Relaxed structures: P21/c La2Si2O7(011) on Pnma NdGaO3(100)

1 cell of La2Si2O7(011) on 2 of NdGaO3(100), with [100] along [001]; the film is strained by +0.0% and −2.4% in the plane and +1.2% along its normal. The learned potential PET-MAD placed the film on the substrate, for up to three pairs of terminations. DFT then relaxed up to 6 Å on each side of the interface, with the rest of the substrate held and the rest of the film rigid, and the same atoms of each slab alone.

The interface (28 Ga, 24 La, 28 Nd, 168 O and 24 Si atoms), relaxed in r2SCAN+rVV10:
272
Lattice="5.4229 0 0 0 15.4169 0 0 0 56" pbc="T T F"
O 3.695 0.085 7.22
O 3.692 3.769 7.221
O 3.695 7.793 7.22
O 3.692 11.477 7.221
Nd 2.808 5.783 8.008
Nd 2.808 13.491 8.008
O 0.37 1.927 8.051
O 0.37 9.636 8.051
O 5.293 5.778 8.176
O 5.293 13.486 8.176
Ga 5.269 0.076 8.267
Nd 2.745 1.929 8.316
Ga 5.268 3.779 8.266
Ga 5.269 7.784 8.267
Nd 2.745 9.637 8.316
Ga 5.268 11.487 8.266
O 1.51 4.078 9.334
O 1.508 7.485 9.331
O 1.51 11.787 9.334
O 1.508 15.193 9.331
O 4.273 0.235 9.893
O 4.271 3.616 9.892
O 4.273 7.943 9.893
O 4.271 11.325 9.892
Nd 0.085 5.78 10.732
Nd 0.085 13.489 10.732
O 2.347 1.927 10.911
O 2.347 9.635 10.911
Ga 2.688 0.025 10.981
Ga 2.687 3.83 10.982
O 3.027 5.781 10.977
Ga 2.688 7.733 10.981
Ga 2.687 11.539 10.982
O 3.027 13.49 10.977
Nd 5.381 1.927 11.22
Nd 5.381 9.636 11.22
O 1.156 4.146 12.182
O 1.156 7.415 12.182
O 1.156 11.854 12.182
O 1.156 15.124 12.182
O 3.857 0.33 12.615
O 3.857 3.524 12.615
O 3.857 8.038 12.615
O 3.857 11.233 12.615
Nd 2.655 5.781 13.531
Nd 2.655 13.49 13.531
O 0.434 1.927 13.68
O 0.434 9.636 13.68
Ga 0 0 13.775
Ga 0 3.854 13.775
Ga 0 7.708 13.775
Ga 0 11.563 13.775
O 4.989 5.781 13.869
O 4.989 13.49 13.869
Nd 2.768 1.927 14.019
Nd 2.768 9.636 14.019
O 1.566 4.184 14.935
O 1.566 7.379 14.935
O 1.566 11.893 14.935
O 1.566 15.087 14.935
O 4.277 0.33 15.366
O 4.277 3.524 15.366
O 4.277 8.038 15.366
O 4.277 11.233 15.366
Nd 0.056 5.781 16.282
Nd 0.056 13.49 16.282
O 2.278 1.927 16.431
O 2.278 9.636 16.431
Ga 2.712 0 16.526
Ga 2.712 3.854 16.526
Ga 2.712 7.708 16.526
Ga 2.712 11.563 16.526
O 3.145 5.781 16.621
O 3.145 13.49 16.621
Nd 5.367 1.927 16.77
Nd 5.367 9.636 16.77
O 1.146 4.184 17.686
O 1.146 7.379 17.686
O 1.146 11.893 17.686
O 1.146 15.087 17.686
O 3.857 0.33 18.117
O 3.857 3.524 18.117
O 3.857 8.038 18.117
O 3.857 11.233 18.117
Nd 2.655 5.781 19.034
Nd 2.655 13.49 19.034
O 0.434 1.927 19.183
O 0.434 9.636 19.183
Ga 0 0 19.277
Ga 0 3.854 19.277
Ga 0 7.708 19.277
Ga 0 11.563 19.277
O 4.989 5.781 19.372
O 4.989 13.49 19.372
Nd 2.768 1.927 19.521
Nd 2.768 9.636 19.521
O 1.566 4.184 20.437
O 1.566 7.379 20.437
O 1.566 11.893 20.437
O 1.566 15.087 20.437
O 4.292 0.308 20.925
O 4.288 3.506 20.87
O 4.27 8.056 20.877
O 4.262 11.22 20.916
Nd 0.038 5.749 21.702
Nd 0.067 13.561 21.765
O 2.282 1.912 21.894
Ga 2.734 3.797 22.033
O 3.129 5.809 22.048
Ga 2.694 7.718 22.017
O 2.273 9.626 21.977
Ga 2.711 11.585 22.066
Ga 2.77 0.028 22.168
Nd 5.308 9.611 22.329
O 3.15 13.466 22.26
Nd 5.351 1.908 22.359
O 1.036 11.779 23.001
O 1.151 4.204 23.068
O 1.064 7.397 23.107
O 1.224 15.089 23.25
O 3.937 3.661 23.604
O 3.788 7.997 23.738
O 3.948 0.298 23.754
O 3.775 11.2 23.857
Nd 2.678 5.733 24.415
Ga 0.048 11.744 24.521
Ga 0.096 3.828 24.595
Ga 0.063 7.608 24.703
Ga 0.151 0.072 24.768
O 5.026 13.536 24.836
Nd 2.7 13.613 24.838
O 0.388 1.982 24.92
O 0.163 9.53 24.998
O 4.88 5.805 25.074
Nd 2.59 9.473 25.272
O 1.532 4.192 25.722
O 1.593 7.351 25.823
O 1.478 11.636 25.751
O 1.316 15.306 26.276
Nd 2.039 2.313 26.929
O 3.641 13.089 27.207
La 0.476 5.59 27.337
La 5.305 11.124 27.435
O 3.455 9.548 27.511
O 0.093 3.29 27.883
O 2.776 4.536 27.971
O 1.133 12.837 28.381
La 5.309 14.828 28.352
Si 2.731 12.91 28.565
O 4.345 6.563 28.796
O 1.152 9.808 28.805
O 1.715 6.735 28.942
O 1.233 1.355 29.01
Si 2.986 5.727 29.032
Si 2.763 9.895 28.968
O 4.026 1.459 29.08
Si 5.366 2.367 29.202
O 3.261 11.475 29.18
O 3.137 14.145 29.5
La 0.159 8.039 30.195
O 3.309 9.143 30.275
O 0.094 3.155 30.627
O 3.019 5.169 30.576
O 0.175 14.837 30.687
La 2.785 0.375 31.118
O 0.326 12.298 31.626
Si 2.858 6.163 31.835
O 1.629 7.22 31.836
O 0.548 9.656 31.947
Si 0.196 13.888 31.99
O 4.201 7.053 32.114
Si 0.119 2.744 32.204
O 4.314 1.712 32.553
O 1.514 1.98 32.641
Si 0.312 11.064 32.678
La 2.905 9.16 32.775
O 1.534 14.382 32.796
O 4.32 14.145 32.951
O 2.482 5.307 33.113
O 5.274 3.965 33.233
O 4.378 10.991 33.562
O 1.538 11.138 33.769
La 0.246 6.217 33.929
La 2.991 3.337 34.113
La 0.198 0.444 34.374
La 2.942 12.979 34.561
O 1.649 8.055 34.72
O 4.234 8.202 34.924
O 3.332 15.232 35.251
O 0.711 13.892 35.377
O 4.291 5.053 35.538
La 0.282 10.032 35.719
O 1.674 1.801 35.848
Si 2.873 8.14 35.822
O 4.278 2.055 35.927
O 1.7 4.769 35.85
Si 3.044 1.025 36.268
O 4.407 12.165 36.382
Si 3.058 5.335 36.551
O 2.582 9.492 36.63
Si 0.339 13.019 36.675
O 1.595 12.005 36.785
O 2.88 6.914 36.873
La 0.244 3.466 37.367
O 3.045 0.565 37.822
O 3.438 4.557 37.905
O 5.21 9.909 37.955
O 0.168 13.896 38.033
La 2.973 10.995 38.487
O 0.337 7.549 38.985
O 1.627 2.463 39.072
Si 2.879 1.444 39.18
O 0.64 4.971 39.22
Si 0.162 9.128 39.307
O 4.236 2.296 39.469
Si 0.171 13.436 39.586
O 4.362 12.403 39.927
Si 0.345 6.32 40.032
O 1.521 9.69 40.008
O 1.543 12.663 40.008
La 2.933 4.426 40.142
O 4.349 9.411 40.319
O 2.51 0.573 40.48
O 5.303 14.648 40.6
O 4.407 6.256 40.929
O 1.567 6.403 41.136
La 0.275 1.483 41.296
La 3.02 14.019 41.481
La 0.226 11.127 41.742
La 2.971 8.245 41.928
O 1.678 3.321 42.088
O 4.263 3.468 42.291
O 3.361 10.498 42.618
O 0.74 9.158 42.744
O 4.32 0.318 42.905
La 0.311 5.298 43.086
O 1.729 0.035 43.218
Si 2.901 3.405 43.19
O 1.703 12.483 43.215
O 4.307 12.737 43.294
Si 3.074 11.704 43.633
O 4.475 7.45 43.803
Si 3.078 0.617 43.905
O 2.687 4.817 43.902
O 1.646 7.251 44.067
Si 0.417 8.31 44.077
O 2.891 2.198 44.238
La 0.253 14.033 44.819
O 3.139 11.191 45.155
O 3.45 15.318 45.296
O 5.366 5.185 45.425
O 0.369 9.153 45.469
La 3.114 6.33 45.726
O 0.305 2.727 46.28
O 1.747 13.078 46.411
Si 3.021 12.081 46.521
O 0.667 0.129 46.651
Si 0.411 4.313 46.685
O 4.259 13.11 46.714
Si 0.403 8.537 47.009
O 1.972 4.591 47.099
O 4.498 7.603 47.123
O 1.837 7.814 47.206
Si 0.334 1.519 47.376
La 2.894 14.954 47.406
O 2.897 11.06 47.756
O 4.872 4.534 47.978
O 4.311 1.487 48.128
O 0.156 9.55 48.243
O 1.548 1.745 48.443
La 3.295 9.141 48.515
La 3.101 3.389 48.661

The strained slab of P21/c La2Si2O7(011) alone (24 La, 84 O and 24 Si atoms), relaxed in r2SCAN+rVV10:
132
Lattice="5.4229 0 0 0 15.4169 0 0 0 34.56" pbc="T T F"
La 0.159 11.08 6.575
La 0.007 5.29 6.749
O 1.719 12.734 6.726
O 3.102 4.884 6.956
O 4.369 13.008 7.005
O 3.804 9.886 7.192
O 0.41 3.334 7.426
Si 2.938 12.951 7.791
La 0.375 14.906 7.818
O 1.457 6.655 8.001
O 4.209 6.823 8.095
O 1.294 9.862 8.114
Si 2.875 5.897 8.199
O 4.448 1.323 8.488
Si 2.865 10.135 8.5
O 2.604 14.327 8.539
Si 0.262 2.353 8.694
O 1.531 1.357 8.844
O 3.005 11.729 8.868
La 0.167 8.112 9.504
O 2.897 5.272 9.735
O 3.339 9.281 9.774
O 5.211 14.497 9.907
O 0.12 3.259 10.05
La 3.026 0.392 10.421
O 0.391 12.218 10.977
Si 2.862 6.127 11.126
O 1.639 7.193 11.134
O 0.589 9.594 11.339
Si 0.191 13.803 11.301
O 4.228 6.992 11.388
Si 0.204 2.739 11.577
O 4.412 1.69 11.938
O 1.576 1.963 11.995
Si 0.373 11.015 12.044
O 1.538 14.425 11.961
La 2.966 9.143 12.129
O 4.382 14.128 12.306
O 2.543 5.29 12.467
O 5.336 3.948 12.587
O 4.44 10.973 12.917
O 1.6 11.12 13.123
La 0.308 6.2 13.283
La 3.053 3.319 13.468
La 0.259 0.427 13.729
La 3.004 12.962 13.915
O 1.711 8.038 14.075
O 4.296 8.185 14.278
O 3.394 15.215 14.606
O 0.773 13.875 14.732
O 4.353 5.035 14.892
La 0.344 10.015 15.073
O 1.736 1.783 15.202
O 1.762 4.752 15.205
Si 2.934 8.122 15.177
O 4.34 2.037 15.281
Si 3.106 1.008 15.623
O 4.468 12.147 15.736
Si 3.119 5.317 15.906
O 2.644 9.474 15.985
Si 0.401 13.002 16.029
O 1.657 11.988 16.14
O 2.942 6.897 16.228
La 0.306 3.449 16.722
O 3.107 0.547 17.176
O 3.499 4.539 17.259
O 5.272 9.892 17.309
O 0.229 13.878 17.388
La 3.035 10.978 17.841
O 0.399 7.531 18.34
O 1.688 2.445 18.426
Si 2.941 1.426 18.535
O 0.702 4.954 18.574
Si 0.224 9.111 18.662
O 4.298 2.279 18.824
Si 0.233 13.418 18.941
O 4.424 12.386 19.282
Si 0.407 6.302 19.387
O 1.583 9.673 19.362
O 1.605 12.645 19.363
La 2.995 4.408 19.496
O 4.411 9.393 19.673
O 2.572 0.555 19.835
O 5.365 14.63 19.954
O 4.468 6.239 20.284
O 1.628 6.385 20.49
La 0.337 1.465 20.651
La 3.082 14.002 20.835
La 0.288 11.109 21.096
La 3.032 8.227 21.282
O 1.74 3.303 21.442
O 4.325 3.45 21.645
O 3.422 10.48 21.973
O 0.801 9.14 22.099
O 4.382 0.301 22.259
La 0.373 5.28 22.441
Si 2.963 3.387 22.544
O 1.791 0.017 22.572
O 1.765 12.465 22.57
O 4.369 12.719 22.648
Si 3.136 11.686 22.987
O 4.537 7.432 23.157
Si 3.14 0.599 23.26
O 2.748 4.799 23.257
O 1.708 7.233 23.422
Si 0.479 8.293 23.432
O 2.953 2.18 23.592
La 0.315 14.016 24.174
O 3.2 11.173 24.509
O 3.511 15.301 24.65
O 0.004 5.168 24.779
O 0.431 9.136 24.823
La 3.175 6.312 25.08
O 0.367 2.71 25.635
O 1.809 13.06 25.766
Si 3.083 12.063 25.875
O 0.729 0.111 26.006
Si 0.473 4.295 26.039
O 4.321 13.092 26.068
Si 0.465 8.52 26.364
O 2.034 4.573 26.453
O 4.56 7.585 26.478
O 1.899 7.796 26.561
Si 0.396 1.501 26.731
La 2.956 14.937 26.76
O 2.959 11.042 27.111
O 4.933 4.516 27.333
O 4.372 1.469 27.483
O 0.217 9.533 27.597
O 1.61 1.727 27.797
La 3.357 9.123 27.869
La 3.163 3.372 28.016

The interface (28 Ga, 24 La, 28 Nd, 168 O and 24 Si atoms), relaxed in r2SCAN+rVV10:
272
Lattice="5.4229 0 0 0 15.4169 0 0 0 56" pbc="T T F"
O 1.984 3.812 7.094
O 1.984 11.521 7.094
O 3.697 0.007 7.175
O 3.697 7.715 7.175
O 5.233 5.607 8.047
O 5.233 13.316 8.047
O 0.142 1.932 8.075
Ga 0.359 3.797 8.091
Nd 2.819 5.686 8.136
O 0.142 9.641 8.075
Ga 0.359 11.505 8.091
Nd 2.819 13.394 8.136
Ga 5.248 0.01 8.194
Nd 2.759 1.866 8.239
Ga 5.248 7.719 8.194
Nd 2.759 9.574 8.239
O 1.468 7.464 9.154
O 1.468 15.173 9.154
O 4.043 3.631 9.591
O 4.043 11.339 9.591
O 1.304 4.028 9.688
O 1.304 11.736 9.688
O 4.267 0.162 9.851
O 4.267 7.871 9.851
Nd 0.033 5.751 10.749
Nd 0.033 13.459 10.749
O 2.339 1.871 10.846
O 2.339 9.58 10.846
O 2.999 5.784 10.948
O 2.999 13.492 10.948
Ga 2.711 0.015 10.991
Ga 2.691 3.796 10.972
Ga 2.711 7.723 10.991
Ga 2.691 11.505 10.972
Nd 5.378 1.989 11.055
Nd 5.378 9.697 11.055
O 1.136 7.416 12.109
O 1.136 15.124 12.109
O 1.176 4.145 12.229
O 1.176 11.854 12.229
O 3.857 0.33 12.566
O 3.857 3.524 12.566
O 3.857 8.038 12.566
O 3.857 11.233 12.566
Nd 2.655 5.781 13.482
Nd 2.655 13.49 13.482
O 0.434 1.927 13.632
O 0.434 9.636 13.632
Ga 0 0 13.726
Ga 0 3.854 13.726
Ga 0 7.708 13.726
Ga 0 11.563 13.726
O 4.989 5.781 13.821
O 4.989 13.49 13.821
Nd 2.768 1.927 13.97
Nd 2.768 9.636 13.97
O 1.566 4.184 14.886
O 1.566 7.379 14.886
O 1.566 11.893 14.886
O 1.566 15.087 14.886
O 4.277 0.33 15.318
O 4.277 3.524 15.318
O 4.277 8.038 15.318
O 4.277 11.233 15.318
Nd 0.056 5.781 16.234
Nd 0.056 13.49 16.234
O 2.278 1.927 16.383
O 2.278 9.636 16.383
Ga 2.712 0 16.477
Ga 2.712 3.854 16.477
Ga 2.712 7.708 16.477
Ga 2.712 11.563 16.477
O 3.145 5.781 16.572
O 3.145 13.49 16.572
Nd 5.367 1.927 16.721
Nd 5.367 9.636 16.721
O 1.146 4.184 17.637
O 1.146 7.379 17.637
O 1.146 11.893 17.637
O 1.146 15.087 17.637
O 3.857 0.33 18.069
O 3.857 3.524 18.069
O 3.857 8.038 18.069
O 3.857 11.233 18.069
Nd 2.655 5.781 18.985
Nd 2.655 13.49 18.985
O 0.434 1.927 19.134
O 0.434 9.636 19.134
Ga 0 0 19.229
Ga 0 3.854 19.229
Ga 0 7.708 19.229
Ga 0 11.563 19.229
O 4.989 5.781 19.323
O 4.989 13.49 19.323
Nd 2.768 1.927 19.473
Nd 2.768 9.636 19.473
O 1.566 4.184 20.389
O 1.566 7.379 20.389
O 1.566 11.893 20.389
O 1.566 15.087 20.389
O 4.272 3.516 20.799
O 4.258 11.321 20.773
O 4.289 0.308 20.91
O 4.264 8.048 20.856
Nd 0.026 13.497 21.679
Nd 0.066 5.753 21.814
O 2.261 9.645 21.79
O 2.304 1.862 21.898
Ga 2.72 3.865 22.008
Ga 2.684 7.74 21.974
Ga 2.653 11.574 21.991
Ga 2.639 15.4 21.964
O 3.137 5.846 22.154
Nd 5.361 9.65 22.19
Nd 5.39 1.988 22.323
O 3.166 13.585 22.323
O 1.081 7.572 23.04
O 1.093 11.941 23.106
O 1.036 15.184 23.114
O 1.224 4.133 23.159
O 3.809 11.07 23.35
O 3.922 3.377 23.42
O 3.805 8.068 23.887
O 3.887 0.214 24.254
O 5.143 5.845 24.525
Ga 5.133 11.614 24.48
Nd 2.543 5.881 24.591
Ga 0.083 7.739 24.668
O 0.373 9.87 24.761
Nd 2.606 13.596 24.801
Ga 0.135 15.175 24.795
Ga 4.977 4.056 24.86
O 0.317 2.41 25.191
O 0.196 13.279 25.199
Nd 2.686 2.098 25.292
Nd 2.688 9.615 25.349
O 3.369 4.218 25.826
O 3.56 11.744 25.776
O 1.503 0.066 25.907
O 1.442 7.532 25.894
O 4.067 9.287 27.393
O 1.589 9.996 27.522
La 5.263 11.656 27.547
O 2.956 2.046 27.644
La 0.228 1.772 27.685
O 0.441 3.854 28.236
O 3.922 13.355 28.211
La 0.381 7.666 28.515
Si 2.875 9.671 28.473
O 1.35 12.721 28.94
O 1.595 0.344 28.992
O 4.351 0.54 29.117
Si 2.917 1.243 29.095
O 3.428 11.048 29.177
O 4.449 5.889 29.254
Si 2.922 12.663 29.271
Si 0.27 4.86 29.48
O 2.469 8.498 29.456
O 1.533 5.887 29.612
La 0.165 14.447 30.373
O 2.838 2.012 30.562
O 5.124 8.196 30.657
O 3.315 13.196 30.723
O 0.128 3.998 30.866
La 3.019 6.846 31.221
O 0.384 10.431 31.798
O 1.636 0.036 31.968
Si 2.844 1.119 31.951
Si 0.15 8.831 32.072
O 4.215 0.257 32.195
O 0.578 13.054 32.209
Si 0.197 4.498 32.403
O 1.5 8.186 32.712
O 1.569 5.272 32.828
O 4.402 5.547 32.756
Si 0.364 11.62 32.884
La 2.959 13.509 32.962
O 4.375 8.524 33.139
O 2.536 1.945 33.3
O 5.329 3.287 33.42
O 4.433 11.678 33.749
O 1.592 11.532 33.956
La 0.301 1.035 34.116
La 3.046 3.916 34.301
La 0.252 6.808 34.562
La 2.996 9.69 34.748
O 1.704 14.614 34.908
O 4.289 14.467 35.111
O 3.386 7.437 35.438
O 0.766 8.777 35.564
O 4.346 2.2 35.725
La 0.337 12.637 35.906
O 1.755 2.483 36.037
O 1.729 5.452 36.035
Si 2.927 14.53 36.01
O 4.333 5.198 36.114
Si 3.099 6.227 36.455
O 4.461 10.505 36.569
Si 3.112 1.918 36.739
O 2.637 13.178 36.817
Si 0.394 9.65 36.862
O 1.649 10.664 36.972
O 2.935 0.338 37.06
La 0.298 3.786 37.554
O 3.099 6.688 38.009
O 3.492 2.696 38.092
O 5.265 12.76 38.142
O 0.222 8.774 38.22
La 3.027 11.674 38.674
O 0.391 15.121 39.172
O 1.681 4.79 39.259
O 0.695 2.281 39.407
Si 2.934 5.809 39.367
Si 0.216 13.541 39.494
O 4.291 4.956 39.657
Si 0.226 9.233 39.773
O 4.417 10.266 40.114
Si 0.4 0.933 40.219
O 1.597 10.007 40.195
O 1.576 12.979 40.195
La 2.988 2.827 40.329
O 4.404 13.259 40.506
O 2.565 6.68 40.667
O 5.357 8.022 40.787
O 4.461 0.996 41.116
O 1.621 0.85 41.323
La 0.329 5.77 41.483
La 3.075 8.65 41.668
La 0.281 11.543 41.929
La 3.025 14.425 42.115
O 1.733 3.932 42.275
O 4.318 3.785 42.478
O 3.415 12.172 42.806
O 0.794 13.512 42.931
O 4.375 6.934 43.092
La 0.365 1.955 43.273
Si 2.956 3.847 43.377
O 1.783 7.218 43.405
O 1.757 10.187 43.402
O 4.361 9.932 43.481
Si 3.128 10.965 43.82
O 4.53 15.22 43.99
O 2.741 2.436 44.089
Si 3.133 6.636 44.092
O 1.701 0.002 44.254
Si 0.472 14.359 44.264
O 2.946 5.055 44.425
La 0.307 8.636 45.007
O 3.193 11.478 45.342
O 3.504 7.351 45.483
O 5.42 2.067 45.612
O 0.424 13.516 45.656
La 3.168 0.923 45.913
O 0.359 4.525 46.467
O 1.801 9.592 46.598
Si 3.076 10.589 46.708
O 0.722 7.123 46.838
Si 0.466 2.94 46.872
O 4.313 9.56 46.901
Si 0.458 14.132 47.196
O 2.027 2.662 47.286
O 4.553 15.067 47.311
O 1.892 14.855 47.394
Si 0.389 5.734 47.563
La 2.949 7.715 47.593
O 2.952 11.61 47.943
O 4.926 2.719 48.165
O 4.365 5.766 48.315
O 0.21 13.119 48.43
O 1.602 5.508 48.63
La 3.349 13.529 48.702
La 3.155 3.863 48.849
